Relaxed point defects in AgZn2GaS4 (I-42m)

Each is one defect in a periodic cell, named by the atoms that it adds and removes. Nearby atoms may have rearranged, and its site needn't be the most stable one. Unless it was free, the lattice is the bulk crystal's, which may come from another functional.

S in place of one Ag atom (Ag5Ga6S25Zn12, charge +2, atomic moments summing to 0.7 μB), loosely relaxed in r2SCAN:
48
Lattice="2.7765 -8.3295 -5.3195 2.7765 8.3295 -5.3195 8.3295 -2.7765 5.3195" pbc="T T T"
Zn 5.547 -2.826 -7.995
Zn 8.303 -0.071 -7.991
S 9.842 -1.34 -6.754
S 6.779 -4.362 -6.719
S 4.289 -1.299 -6.741
S 6.857 1.255 -6.697
S 4.27 4.228 -6.691
Ag 8.261 -2.78 -5.416
S 2.781 -7.776 -5.27
Ag 2.782 -2.723 -5.322
Ga 5.534 0.004 -5.326
Ga 5.57 5.47 -5.287
Ga 5.572 -5.451 -5.156
S 12.534 -1.122 -4.097
S 9.782 -4.267 -4.033
S 6.843 -1.288 -3.981
S 6.803 -6.844 -3.899
S 4.281 -4.131 -3.876
S 4.218 1.25 -3.921
S 9.859 1.218 -3.935
S 6.857 4.172 -3.934
S 4.295 6.737 -3.927
Zn 2.93 -0.279 -2.796
Zn 8.28 -5.477 -2.702
Zn 8.331 -0.057 -2.692
Zn 11.119 2.726 -2.65
Zn 8.357 5.464 -2.686
Zn 2.934 -5.453 -2.55
Zn 11.019 -2.96 -2.615
Zn 5.614 -2.699 -2.597
Zn 5.554 2.712 -2.644
S 9.586 -6.919 -1.412
S 7.046 -4.04 -1.356
S 9.67 -1.517 -1.421
S 7.052 1.423 -1.4
S 9.6 3.961 -1.385
S 4.093 -1.506 -1.28
S 1.268 1.642 -1.182
Ga 8.254 -8.24 -0.175
Ag 5.607 -5.603 -0.015
Ga 8.357 -2.753 -0.012
Ag 11.096 -0.023 -0.005
Ga 8.311 2.704 0.001
Ag 5.556 0.048 0.054
S 9.584 -4.073 1.399
S 7.039 -1.515 1.38
S 9.604 1.44 1.388
Zn 8.152 0.1 2.576

S in place of one Zn atom (Ag6Ga6S25Zn11, charge +2), loosely relaxed in r2SCAN:
48
Lattice="2.7765 -8.3295 -5.3195 2.7765 8.3295 -5.3195 8.3295 -2.7765 5.3195" pbc="T T T"
Zn 5.561 -2.819 -7.982
Zn 8.334 -0.05 -8.003
S 5.377 2.912 -7.971
S 4.278 4.192 -6.793
S 6.84 -4.277 -6.689
S 4.302 -1.295 -6.721
S 9.832 -1.313 -6.711
S 6.936 1.182 -6.579
Ga 5.56 -5.581 -5.334
Ag 8.354 -2.799 -5.342
Ag 13.849 -2.715 -5.273
Ga 5.547 -0.057 -5.265
Ag 2.806 2.757 -5.321
S 9.82 -4.286 -3.951
S 4.305 -4.137 -4.004
S 4.248 6.805 -3.983
S 6.812 -6.836 -3.921
S 6.865 -1.336 -3.932
S 12.331 -1.28 -3.935
S 4.272 1.279 -3.933
S 9.81 1.25 -3.932
S 6.882 4.223 -3.929
Zn 8.318 -5.555 -2.669
Zn 11.038 -2.877 -2.581
Zn 5.604 -2.753 -2.588
Zn 2.757 0.026 -2.644
Zn 8.303 -0.035 -2.641
Zn 5.551 2.764 -2.638
S 9.64 -7.034 -1.404
S 7.064 -4.07 -1.359
S 4.06 -1.482 -1.383
S 9.631 -1.496 -1.369
S 1.464 1.492 -1.374
S 7.051 1.482 -1.39
S 9.626 4.092 -1.339
Ga 8.295 -8.27 -0.081
Ag 5.597 -5.589 -0.023
Ag 11.092 -5.518 -0.037
Ga 8.326 -2.762 0.012
Ag 5.543 0.033 0.01
Ga 8.326 2.756 -0.003
Ga 2.922 -2.723 0.088
S 9.657 1.475 1.336
S 9.627 -4.06 1.384
S 7.041 -1.471 1.366
Zn 8.153 -5.424 2.5
Zn 5.583 -2.767 2.645
Zn 8.346 0.005 2.626

S in place of one Zn atom (Ag6Ga6S25Zn11, charge +1, atomic moments summing to 0.7 μB), loosely relaxed in r2SCAN:
48
Lattice="2.7765 -8.3295 -5.3195 2.7765 8.3295 -5.3195 8.3295 -2.7765 5.3195" pbc="T T T"
Zn 5.578 -2.835 -7.978
Zn 8.29 -0.041 -8.021
S 6.929 -4.298 -6.76
S 4.302 -1.356 -6.654
S 9.793 -1.315 -6.74
S 6.836 1.17 -6.728
S 4.071 4.229 -6.741
Ga 5.66 -5.54 -5.343
Ag 8.342 -2.81 -5.322
Ga 5.64 -0.054 -5.29
Ag 2.821 -2.846 -5.239
Ag 2.783 2.69 -5.2
S 4.557 -4.091 -4.031
S 9.771 1.34 -3.972
S 6.884 4.238 -3.985
S 4.225 6.788 -4.017
S 6.863 -6.865 -3.934
S 9.826 -4.283 -3.918
S 6.965 -1.27 -3.903
S 12.222 -1.245 -3.854
S 4.322 1.229 -3.919
S 2.245 -5.15 -3.031
Zn 8.336 -5.583 -2.655
Zn 5.615 2.742 -2.694
Zn 5.721 -2.717 -2.613
Zn 2.784 0.007 -2.626
Zn 8.383 0.027 -2.625
Zn 11.036 -2.917 -2.493
S 9.632 -7.057 -1.352
S 4.074 -1.533 -1.399
S 7.074 1.485 -1.364
S 7.089 -4.091 -1.338
S 9.628 -1.5 -1.331
S 1.512 1.506 -1.345
S 9.607 4.13 -1.313
Ga 8.216 -8.279 -0.075
Ag 5.472 -5.622 -0.149
Ga 2.836 -2.787 -0.001
Ga 8.337 -2.782 0.037
Ag 5.56 -0.019 -0.011
Ga 8.337 2.769 0.022
Ag 11.058 -10.98 0.074
S 9.648 -4.069 1.394
S 7.052 -1.49 1.394
S 9.623 1.472 1.387
Zn 8.204 -5.431 2.598
Zn 5.556 -2.774 2.642
Zn 8.341 -0.017 2.677

S in place of one Ga atom (Ag6Ga5S25Zn12, charge +3), loosely relaxed in r2SCAN:
48
Lattice="2.7765 -8.3295 -5.3195 2.7765 8.3295 -5.3195 8.3295 -2.7765 5.3195" pbc="T T T"
Zn 5.665 -2.848 -8.028
Zn 8.41 -0.124 -7.983
Zn 5.475 2.807 -8
S 6.869 -4.31 -6.68
S 9.845 -1.328 -6.653
S 6.844 1.24 -6.663
S 4.242 4.258 -6.688
S 4.317 -1.229 -6.596
Ga 5.564 -5.608 -5.313
Ag 8.356 -2.83 -5.307
S 5.532 -0.014 -5.285
Ga 5.541 5.537 -5.315
S 6.737 -1.193 -4.099
S 4.224 -4.315 -3.981
S 12.428 -1.315 -3.955
S 4.317 1.201 -4.042
S 9.822 1.344 -4.001
S 6.883 4.273 -3.974
S 4.263 6.858 -3.951
S 6.811 -6.85 -3.87
S 9.846 -4.263 -3.878
Zn 11.036 -2.654 -2.696
Zn 11.092 2.783 -2.658
Zn 8.343 -5.573 -2.641
Zn 5.393 -2.88 -2.618
Zn 2.673 -0.152 -2.627
Zn 8.428 0.174 -2.607
Zn 5.689 2.865 -2.604
Zn 8.356 5.535 -2.636
S 9.639 -7.048 -1.365
S 7.025 -4.028 -1.436
S 4.065 -1.486 -1.363
S 9.547 -1.457 -1.387
S 1.545 1.471 -1.435
S 9.621 4.047 -1.361
S 7.015 1.474 -1.329
Ag 5.519 -5.537 -0.139
Ag 11.132 -5.536 -0.061
Ga 8.347 -8.332 0.013
Ga 8.265 -2.75 0.02
Ag 11.092 -0.008 0.022
Ga 8.348 2.788 0.025
Ag 5.514 0.016 0.062
S 9.587 -4.093 1.316
S 7.023 -1.472 1.405
S 9.632 1.497 1.42
Zn 8.328 -0.015 2.671
Ag 8.359 -2.756 5.243

S in place of one Ga atom (Ag6Ga5S25Zn12, charge +1), loosely relaxed in r2SCAN:
48
Lattice="2.7765 -8.3295 -5.3195 2.7765 8.3295 -5.3195 8.3295 -2.7765 5.3195" pbc="T T T"
Zn 5.591 -2.801 -8.004
S 6.876 1.339 -6.77
S 6.841 -4.279 -6.69
S 4.244 -1.319 -6.718
S 9.818 -1.297 -6.7
S 4.248 4.263 -6.694
Ga 5.553 -5.576 -5.32
Ag 8.323 -2.772 -5.312
S 5.564 0.012 -5.273
Ga 11.105 -0.008 -5.325
Ag 2.774 2.764 -5.294
Ga 5.542 5.543 -5.318
S 4.256 -4.284 -3.956
S 12.389 -1.306 -3.953
S 9.825 1.293 -3.955
S 6.858 4.272 -3.958
S 6.851 -6.843 -3.946
S 9.819 -4.272 -3.942
S 6.855 -1.332 -3.877
S 4.245 1.303 -3.88
S 4.263 6.847 -3.948
Zn 5.589 -8.357 -2.691
Zn 8.332 -5.564 -2.661
Zn 2.72 -5.529 -2.695
Zn 11.074 -2.76 -2.683
Zn 11.098 2.778 -2.658
Zn 5.496 -2.836 -2.619
Zn 2.721 -0.062 -2.619
Zn 8.38 0.037 -2.635
Zn 5.613 2.821 -2.629
S 9.614 -7.049 -1.377
S 7.051 -4.063 -1.393
S 4.06 -1.5 -1.366
S 9.618 -1.492 -1.37
S 1.492 1.496 -1.401
S 7.049 1.484 -1.375
S 9.616 4.061 -1.383
Ag 5.56 -5.556 -0.033
Ag 11.106 -5.56 -0.017
Ga 8.317 -2.773 0.004
Ag 5.555 -0.003 -0.005
Ga 8.342 2.782 -0.002
S 9.608 -4.075 1.363
S 7.039 -1.489 1.378
S 9.617 1.494 1.39
Zn 5.558 -2.779 2.657
Zn 8.314 0.001 2.655
Ag 8.338 -2.774 5.288

S in place of one Ga atom (Ag6Ga5S25Zn12, charge +2, atomic moments summing to 0.7 μB), loosely relaxed in r2SCAN:
48
Lattice="2.7765 -8.3295 -5.3195 2.7765 8.3295 -5.3195 8.3295 -2.7765 5.3195" pbc="T T T"
Zn 5.647 -2.797 -7.98
S 7.025 1.448 -6.957
S 6.881 -4.302 -6.698
S 9.805 -1.317 -6.701
S 4.249 4.22 -6.704
S 4.329 -1.22 -6.529
Ga 5.577 -5.59 -5.326
Ag 8.333 -2.788 -5.293
Ga 11.082 -0.013 -5.335
Ag 2.79 2.766 -5.252
Ga 5.516 5.497 -5.305
S 5.522 -0.023 -5.146
S 6.895 -6.841 -3.97
S 4.246 -4.259 -4.039
S 6.691 -1.279 -3.965
S 12.393 -1.295 -3.975
S 9.793 1.31 -3.991
S 6.87 4.241 -3.966
S 4.259 6.839 -3.96
S 9.863 -4.234 -3.88
S 4.24 1.139 -3.906
Zn 2.746 -5.519 -2.752
Zn 5.625 -8.378 -2.739
Zn 8.345 -5.56 -2.667
Zn 11.088 -2.662 -2.654
Zn 5.402 -2.887 -2.606
Zn 2.633 -0.163 -2.574
Zn 8.407 0.108 -2.605
Zn 11.076 2.735 -2.644
Zn 5.651 2.81 -2.63
Zn 8.335 5.533 -2.646
S 9.605 -7.05 -1.376
S 7.061 -4.015 -1.439
S 9.585 -1.456 -1.352
S 1.514 1.489 -1.411
S 9.618 4.046 -1.37
S 4.036 -1.525 -1.341
S 7.041 1.477 -1.342
Ag 5.563 -5.518 -0.132
Ag 11.071 -5.528 -0.063
Ga 8.285 -2.755 0.026
Ag 5.563 -0.041 -0.009
Ga 8.35 2.797 0.029
S 9.559 -4.109 1.351
S 7.034 -1.481 1.41
S 9.636 1.522 1.439
Zn 8.321 0.003 2.675
Ag 8.34 -2.767 5.274

Ag in place of one S atom (Ag7Ga6S23Zn12, charge +1), relaxed in r2SCAN:
48
Lattice="2.7765 -8.3295 -5.3195 2.7765 8.3295 -5.3195 8.3295 -2.7765 5.3195" pbc="T T T"
Zn 5.522 -2.788 -7.932
Ag 7.147 1.604 -6.891
S 6.819 -4.288 -6.672
S 9.825 -1.379 -6.668
S 4.303 -1.258 -6.671
S 4.175 4.268 -6.674
Ga 5.685 0.139 -5.439
Ga 5.529 5.534 -5.351
Ga 5.521 -5.588 -5.349
Ag 2.821 -2.787 -5.308
Ag 8.278 -2.814 -5.261
Ga 11.083 -0.019 -5.343
Ag 2.742 2.732 -5.252
S 6.825 -1.255 -3.972
S 12.362 -1.328 -3.965
S 4.289 1.266 -3.965
S 4.238 6.812 -3.952
S 6.811 -6.821 -3.891
S 4.286 -4.304 -3.892
S 9.816 -4.281 -3.927
S 9.8 1.222 -3.923
S 6.77 4.248 -3.929
Zn 5.787 -8.592 -2.864
Zn 2.506 -5.331 -2.874
Zn 5.556 -2.707 -2.677
Zn 2.789 -0.012 -2.714
Zn 11.058 2.789 -2.671
Zn 8.338 5.498 -2.669
Zn 8.371 -5.563 -2.63
Zn 11.096 -2.819 -2.615
Zn 8.283 -0.053 -2.633
Zn 5.497 2.728 -2.638
S 9.622 -7.068 -1.356
S 7.042 -4.044 -1.425
S 4.04 -1.498 -1.377
S 9.616 -1.503 -1.368
S 1.485 1.457 -1.409
S 7.021 1.472 -1.371
S 9.597 4.039 -1.363
Ga 8.328 -2.774 -0.001
Ag 5.516 0.006 0.015
Ga 8.306 2.746 0.013
Ag 5.813 -5.294 0.3
S 9.601 -4.088 1.365
S 7.017 -1.506 1.378
S 9.607 1.49 1.401
Zn 8.322 -0.017 2.645
Ag 8.334 -2.786 5.295

Ag in place of one S atom (Ag7Ga6S23Zn12, charge +3), loosely relaxed in r2SCAN:
48
Lattice="2.7765 -8.3295 -5.3195 2.7765 8.3295 -5.3195 8.3295 -2.7765 5.3195" pbc="T T T"
Zn 5.63 -2.909 -7.971
Ag 6.065 0.477 -7.935
S 6.871 -4.321 -6.666
S 9.856 -1.411 -6.664
S 4.4 -1.157 -6.749
S 4.174 4.274 -6.694
Ga 5.52 -5.57 -5.347
Ag 8.307 -2.846 -5.307
Ag 2.778 -2.743 -5.308
Ga 5.225 -0.297 -4.87
S 4.336 -4.182 -3.957
S 12.376 -1.236 -3.952
S 9.797 1.224 -3.972
S 6.798 4.219 -3.972
S 4.322 6.781 -3.963
S 9.857 -4.254 -3.934
S 6.901 -1.313 -3.9
S 4.196 1.34 -3.863
S 6.779 -6.741 -3.837
Zn 6.084 -8.71 -3.062
Zn 2.463 -5.022 -3.087
Zn 10.983 -2.701 -2.661
Zn 8.368 5.467 -2.691
Zn 8.39 -5.499 -2.639
Zn 5.599 -2.76 -2.559
Zn 2.691 0.003 -2.591
Zn 8.32 0.047 -2.587
Zn 5.615 2.748 -2.595
S 9.644 -7.01 -1.395
S 7.069 -4.062 -1.376
S 4.08 -1.458 -1.372
S 9.613 4.018 -1.391
S 9.594 -1.453 -1.349
S 1.434 1.489 -1.347
S 7.019 1.456 -1.3
Ga 8.301 -8.287 -0.107
Ga 2.826 -2.838 -0.109
Ag 11.075 5.498 -0.079
Ga 8.32 -2.75 0.015
Ag 11.052 0.009 0.018
Ga 8.347 2.759 0.02
Ag 5.463 0.052 0.128
Ag 5.746 -5.383 0.213
S 9.619 -4.051 1.372
S 7.016 -1.493 1.384
S 9.621 1.501 1.426
Zn 8.276 -5.535 2.598
Zn 8.315 -0.011 2.643

Ag in place of one S atom (Ag7Ga6S23Zn12, charge -1), relaxed in r2SCAN:
48
Lattice="2.7765 -8.3295 -5.3195 2.7765 8.3295 -5.3195 8.3295 -2.7765 5.3195" pbc="T T T"
Zn 5.482 -2.738 -8.064
Ag 6.042 0.494 -7.09
S 9.781 -1.192 -6.853
S 4.318 -1.225 -6.784
S 4.296 4.176 -6.787
S 6.835 -4.138 -6.718
Ag 7.769 2.192 -5.872
Ga 5.57 -5.467 -5.39
Ag 8.317 -2.582 -5.372
Ag 13.819 -2.81 -5.265
Ag 2.911 2.701 -5.319
Ga 5.519 5.467 -5.332
Ga 6.177 0.578 -4.555
S 6.95 -6.751 -4.115
S 9.784 -4.212 -4.022
S 4.303 -4.147 -4.041
S 12.344 -1.215 -3.994
S 9.721 1.298 -4.032
S 6.875 4.155 -4.047
S 4.309 6.823 -3.986
S 6.901 -1.443 -3.66
S 4.145 1.289 -3.673
Zn 5.563 -8.035 -2.788
Zn 2.993 -5.544 -2.771
Zn 8.332 -5.488 -2.695
Zn 11.128 -2.816 -2.714
Zn 11.063 2.691 -2.707
Zn 8.27 5.52 -2.73
Zn 8.455 -0.083 -2.584
Zn 5.516 2.853 -2.61
Zn 5.559 -2.89 -2.508
Zn 2.664 -0.034 -2.537
S 9.616 -7.005 -1.429
S 4.017 -1.548 -1.353
S 7.079 1.489 -1.407
S 9.601 4.05 -1.414
S 9.672 -1.592 -1.301
S 1.411 1.536 -1.32
S 6.956 -4.272 -1.234
Ga 8.284 -8.295 -0.069
Ag 11.111 -5.443 -0.081
Ag 5.602 -0.069 -0.097
Ga 8.295 -2.865 0.008
Ga 8.314 2.779 -0.015
S 9.62 1.451 1.303
S 9.595 -4.105 1.413
S 7.039 -1.521 1.364
Zn 8.313 0.009 2.627

Ag in place of one S atom (Ag7Ga6S23Zn12, charge -3), loosely relaxed in r2SCAN:
48
Lattice="2.7765 -8.3295 -5.3195 2.7765 8.3295 -5.3195 8.3295 -2.7765 5.3195" pbc="T T T"
Ag 5.477 0.248 -10.39
Zn 5.454 -2.756 -8.071
Ag 6.385 0.433 -7.612
S 9.784 -1.539 -7.055
S 6.823 -4.175 -6.765
S 4.352 -1.119 -6.799
S 4.332 4.119 -6.762
Ag 7.774 2.006 -5.716
Ga 5.574 -5.465 -5.378
Ag 8.285 -2.563 -5.379
Ag 2.877 2.722 -5.269
Ga 5.503 5.395 -5.282
Ga 5.976 0.29 -5.019
S 7.057 -6.667 -4.151
S 12.036 -0.966 -4.193
S 4.301 -4.132 -4.058
S 6.897 3.971 -4.135
S 4.188 6.725 -4.06
S 9.852 -4.116 -4.003
S 6.893 -1.427 -3.654
S 4.18 1.207 -3.75
S 9.617 1.448 -3.699
Zn 2.83 -5.641 -2.953
Zn 11.213 -2.618 -2.781
Zn 8.32 5.264 -2.762
Zn 8.426 -5.397 -2.707
Zn 5.503 2.77 -2.652
Zn 5.586 -2.918 -2.51
Zn 2.713 -0.071 -2.534
Zn 8.363 -0.034 -2.482
Zn 11.099 2.703 -2.503
Zn 6.168 -7.639 -2.237
S 9.603 -6.942 -1.428
S 4.023 -1.605 -1.312
S 9.66 -1.567 -1.281
S 1.449 1.526 -1.34
S 6.986 1.504 -1.294
S 9.671 4.093 -1.256
S 7.018 -4.237 -1.218
Ga 7.753 -8.02 -0.287
Ag 11.158 -5.4 -0.175
Ga 8.36 -2.885 0.036
Ag 5.588 -0.18 0.003
Ga 8.308 2.804 0.022
S 9.555 1.419 1.343
S 7.068 -1.612 1.415
S 9.63 -4.154 1.458
Zn 8.241 -0.002 2.698

Ag in place of one S atom (Ag7Ga6S23Zn12, charge +2, atomic moments summing to 0.6 μB), loosely relaxed in r2SCAN:
48
Lattice="2.7765 -8.3295 -5.3195 2.7765 8.3295 -5.3195 8.3295 -2.7765 5.3195" pbc="T T T"
Ag 5.557 -0.014 -10.569
Zn 5.54 -2.884 -7.939
Ag 6.154 0.603 -7.657
S 6.847 -4.301 -6.674
S 9.855 -1.397 -6.654
S 4.293 -1.268 -6.693
S 4.173 4.288 -6.672
Ga 5.528 -5.585 -5.349
Ag 8.28 -2.82 -5.286
Ga 5.526 -0.008 -5.181
S 4.318 -4.222 -3.958
S 9.786 1.252 -3.981
S 6.806 4.229 -3.981
S 6.833 -6.79 -3.902
S 9.838 -4.257 -3.942
S 6.874 -1.276 -3.923
S 12.368 -1.25 -3.911
S 4.251 1.31 -3.904
S 4.295 6.792 -3.898
Zn 5.95 -8.588 -2.904
Zn 2.553 -5.146 -2.935
Zn 8.376 -5.512 -2.658
Zn 2.735 0 -2.667
Zn 8.359 5.471 -2.684
Zn 11.021 -2.777 -2.614
Zn 5.565 -2.727 -2.635
Zn 8.321 0.017 -2.624
Zn 5.566 2.768 -2.634
S 9.627 -7.05 -1.409
S 7.03 -4.066 -1.412
S 4.056 -1.468 -1.387
S 9.597 -1.478 -1.361
S 1.452 1.456 -1.361
S 7.046 1.495 -1.359
S 9.641 4.059 -1.356
Ga 8.317 -8.298 -0.065
Ga 2.799 -2.798 -0.065
Ag 11.079 -5.569 0.006
Ga 8.302 -2.775 -0.014
Ag 5.532 0.033 0.022
Ag 11.071 -0.032 0.04
Ga 8.345 2.77 0.01
Ag 5.649 -5.461 0.106
S 9.601 -4.067 1.357
S 7.007 -1.512 1.366
S 9.602 1.472 1.398
Zn 8.268 -5.534 2.616
Zn 8.318 -0.048 2.633

Ag in place of one S atom (Ag7Ga6S23Zn12, charge -2, atomic moments summing to 0.6 μB), loosely relaxed in r2SCAN:
48
Lattice="2.7765 -8.3295 -5.3195 2.7765 8.3295 -5.3195 8.3295 -2.7765 5.3195" pbc="T T T"
Ag 5.505 -0.014 -10.53
Zn 5.507 -2.743 -8.063
Ag 5.979 0.521 -7.117
S 9.846 -1.298 -6.872
S 4.307 -1.253 -6.797
S 6.838 -4.154 -6.712
S 4.226 4.263 -6.746
Ag 7.855 2.13 -6.058
Ga 5.56 -5.472 -5.377
Ag 8.317 -2.574 -5.371
Ag 2.911 2.696 -5.315
Ga 5.509 5.489 -5.308
Ga 6.231 0.683 -4.602
S 6.943 -6.781 -4.141
S 6.88 4.154 -4.056
S 4.284 -4.155 -4.032
S 9.78 -4.219 -4.018
S 12.334 -1.181 -3.99
S 9.729 1.293 -4.027
S 4.325 6.84 -3.949
S 6.89 -1.411 -3.693
S 4.136 1.283 -3.676
Zn 2.938 -5.492 -2.661
Zn 8.299 -5.504 -2.722
Zn 11.152 -2.8 -2.728
Zn 11.028 2.702 -2.696
Zn 8.312 5.464 -2.74
Zn 5.621 -8.015 -2.605
Zn 8.455 -0.087 -2.604
Zn 5.517 2.846 -2.627
Zn 5.57 -2.879 -2.548
Zn 2.663 -0.031 -2.537
S 9.585 -7.005 -1.437
S 4.018 -1.556 -1.359
S 7.089 1.492 -1.409
S 9.617 4.059 -1.37
S 9.677 -1.592 -1.313
S 1.399 1.538 -1.319
S 6.948 -4.269 -1.247
Ga 8.255 -8.336 -0.088
Ag 11.092 -5.461 -0.084
Ag 5.61 -0.083 -0.109
Ga 8.306 -2.872 -0.006
Ga 8.315 2.775 -0.005
S 9.616 1.443 1.317
S 9.588 -4.109 1.418
S 7.052 -1.533 1.354
Zn 8.294 0.011 2.636

Ag in place of one S atom (Ag7Ga6S23Zn12, charge -4, atomic moments summing to 0.6 μB), relaxed in r2SCAN:
48
Lattice="2.7765 -8.3295 -5.3195 2.7765 8.3295 -5.3195 8.3295 -2.7765 5.3195" pbc="T T T"
Zn 5.439 -2.791 -8.026
Ag 6.546 0.376 -7.872
S 9.799 -1.613 -7.131
S 4.355 -1.146 -6.751
S 4.287 4.183 -6.758
S 6.845 -4.182 -6.748
Ag 7.428 2.136 -6.004
Ga 10.539 0.303 -5.534
Ag 8.339 -2.512 -5.37
Ga 5.598 -5.451 -5.326
Ga 5.495 5.417 -5.27
Ag 13.703 -2.468 -5.172
Ga 5.962 0.196 -5.175
Ag 2.914 2.72 -5.249
S 6.87 3.925 -4.191
S 7.08 -6.659 -4.106
S 12.044 -0.935 -4.108
S 4.067 6.706 -4.112
S 4.318 -4.1 -4.041
S 9.866 -4.114 -3.973
S 4.19 1.169 -3.758
S 9.521 1.537 -3.708
S 6.903 -1.434 -3.644
Zn 2.898 -5.621 -2.778
Zn 8.324 5.203 -2.806
Zn 8.468 -5.419 -2.658
Zn 11.237 -2.619 -2.743
Zn 5.489 2.742 -2.671
Zn 5.627 -2.939 -2.481
Zn 2.729 -0.075 -2.52
Zn 8.346 0.002 -2.504
Zn 11.054 2.706 -2.526
Zn 6.26 -7.616 -2.093
S 9.671 -6.967 -1.422
S 4.043 -1.607 -1.29
S 9.669 -1.529 -1.29
S 1.481 1.534 -1.312
S 6.964 1.512 -1.268
S 7.04 -4.273 -1.185
S 9.657 4.093 -1.247
Ag 11.142 -5.407 -0.142
Ga 8.385 -2.877 0.018
Ag 5.586 -0.174 0.041
Ga 8.301 2.805 0.037
S 9.559 1.41 1.339
S 7.085 -1.627 1.413
S 9.626 -4.14 1.478
Zn 8.263 -0.026 2.695

Ag in place of one Zn atom (Ag7Ga6S24Zn11, charge -1), relaxed in r2SCAN:
48
Lattice="2.7765 -8.3295 -5.3195 2.7765 8.3295 -5.3195 8.3295 -2.7765 5.3195" pbc="T T T"
Zn 5.555 -2.766 -7.988
Zn 8.317 0.014 -7.957
S 6.885 -4.271 -6.76
S 4.273 -1.279 -6.714
S 9.799 -1.299 -6.736
S 6.933 1.217 -6.598
S 4.159 4.355 -6.609
Ga 5.59 -5.497 -5.336
Ag 8.33 -2.782 -5.335
Ga 11.071 -0.059 -5.307
Ga 5.599 -0.032 -5.317
Ag 2.776 2.754 -5.281
Ga 5.506 5.585 -5.322
S 6.833 -6.836 -3.951
S 4.366 -4.158 -4.038
S 12.298 -1.416 -4.034
S 6.838 4.297 -3.97
S 9.774 -4.307 -3.932
S 6.879 -1.3 -3.908
S 4.295 1.259 -3.94
S 9.847 1.283 -3.916
S 4.258 6.879 -3.922
Ag 2.76 -5.551 -2.691
Zn 5.577 -2.783 -2.667
Zn 11.074 -2.799 -2.684
Zn 2.792 -0.006 -2.661
Zn 8.358 0.002 -2.663
Zn 5.588 2.775 -2.708
Zn 8.311 5.557 -2.667
Zn 8.313 -5.6 -2.64
Zn 11.093 2.8 -2.621
S 9.593 -7.078 -1.351
S 7.058 -4.071 -1.368
S 4.067 -1.499 -1.38
S 9.621 -1.498 -1.363
S 1.526 1.513 -1.394
S 7.047 1.48 -1.393
S 9.57 4.071 -1.381
Ag 0.032 0 -0.058
Ag 5.583 -5.545 0.034
Ag 11.077 -5.536 -0.027
Ga 8.335 -2.778 0.007
Ag 5.548 0.001 -0.006
Ga 8.309 2.774 0.002
S 9.61 -4.057 1.393
S 7.046 -1.489 1.384
S 9.594 1.498 1.393
Zn 8.322 0.002 2.684

Ag in place of one Ga atom (Ag7Ga5S24Zn12, charge -2), loosely relaxed in r2SCAN:
48
Lattice="2.7765 -8.3295 -5.3195 2.7765 8.3295 -5.3195 8.3295 -2.7765 5.3195" pbc="T T T"
Zn 5.475 -2.775 -8.03
S 4.161 -1.372 -6.872
S 6.938 1.37 -6.862
S 9.813 -1.267 -6.761
S 6.803 -4.187 -6.688
S 4.285 4.249 -6.727
Ga 5.541 -5.477 -5.32
Ag 13.845 -2.805 -5.264
Ag 8.304 -2.686 -5.337
Ag 5.565 -0.028 -5.327
Ga 11.071 -0.002 -5.338
Ag 2.881 2.749 -5.295
Ag 8.279 2.723 -5.305
Ga 5.558 5.518 -5.318
S 6.885 -6.809 -4.031
S 9.767 -4.27 -4.014
S 4.276 -4.179 -3.959
S 12.359 -1.254 -3.957
S 4.282 6.808 -3.96
S 9.813 1.268 -3.916
S 6.828 4.245 -3.908
S 6.954 -1.369 -3.76
S 4.178 1.34 -3.756
Zn 5.546 -8.264 -2.733
Zn 2.846 -5.556 -2.708
Zn 8.326 -5.547 -2.684
Zn 11.094 -2.828 -2.706
Zn 11.107 2.756 -2.654
Zn 8.326 5.541 -2.669
Zn 5.634 -2.784 -2.62
Zn 8.37 -0.082 -2.592
Zn 2.768 0.053 -2.574
Zn 5.466 2.779 -2.611
S 9.588 -7.052 -1.392
S 4.06 -1.531 -1.356
S 7.059 1.495 -1.408
S 9.608 4.047 -1.369
S 7.077 -4.129 -1.309
S 9.694 -1.536 -1.311
S 1.423 1.524 -1.298
Ag 11.082 -5.508 -0.054
Ag 5.596 -0.03 -0.052
Ga 8.376 -2.813 0.02
Ga 8.301 2.75 -0.002
S 9.595 1.43 1.313
S 9.637 -4.067 1.444
S 7.061 -1.51 1.379
Zn 8.324 0.008 2.664

Ag in place of one Ga atom (Ag7Ga5S24Zn12, charge -1, atomic moments summing to 0.8 μB), loosely relaxed in r2SCAN:
48
Lattice="2.7765 -8.3295 -5.3195 2.7765 8.3295 -5.3195 8.3295 -2.7765 5.3195" pbc="T T T"
Zn 5.484 -2.761 -8.03
S 4.152 -1.36 -6.861
S 6.936 1.35 -6.855
S 6.813 -4.201 -6.704
S 9.802 -1.273 -6.747
S 4.273 4.224 -6.715
Ga 5.547 -5.493 -5.326
Ag 13.856 -2.79 -5.278
Ag 8.262 -2.669 -5.3
Ag 5.546 -0.023 -5.292
Ga 11.078 -0.001 -5.342
Ag 8.303 2.728 -5.338
Ga 5.542 5.505 -5.31
Ag 2.886 2.708 -5.243
S 6.889 -6.812 -4.033
S 9.756 -4.255 -4.028
S 4.281 -4.188 -3.963
S 12.361 -1.262 -3.958
S 4.276 6.815 -3.961
S 9.819 1.286 -3.935
S 6.844 4.237 -3.925
S 6.916 -1.315 -3.747
S 4.211 1.295 -3.727
Zn 5.56 -8.269 -2.745
Zn 2.84 -5.561 -2.713
Zn 8.33 -5.554 -2.691
Zn 11.082 -2.821 -2.721
Zn 11.113 2.755 -2.654
Zn 8.322 5.542 -2.666
Zn 5.591 -2.788 -2.6
Zn 2.735 0.004 -2.561
Zn 8.4 -0.028 -2.592
Zn 5.525 2.791 -2.602
S 9.591 -7.049 -1.399
S 7.067 1.488 -1.39
S 9.618 4.052 -1.378
S 7.078 -4.104 -1.346
S 4.047 -1.531 -1.342
S 9.684 -1.525 -1.327
S 1.438 1.524 -1.328
Ag 11.091 -5.524 -0.047
Ga 8.36 -2.801 0.017
Ag 5.594 -0.036 -0.039
Ga 8.317 2.768 -0.013
S 9.61 1.437 1.315
S 9.629 -4.076 1.418
S 7.054 -1.509 1.383
Zn 8.316 0.009 2.655
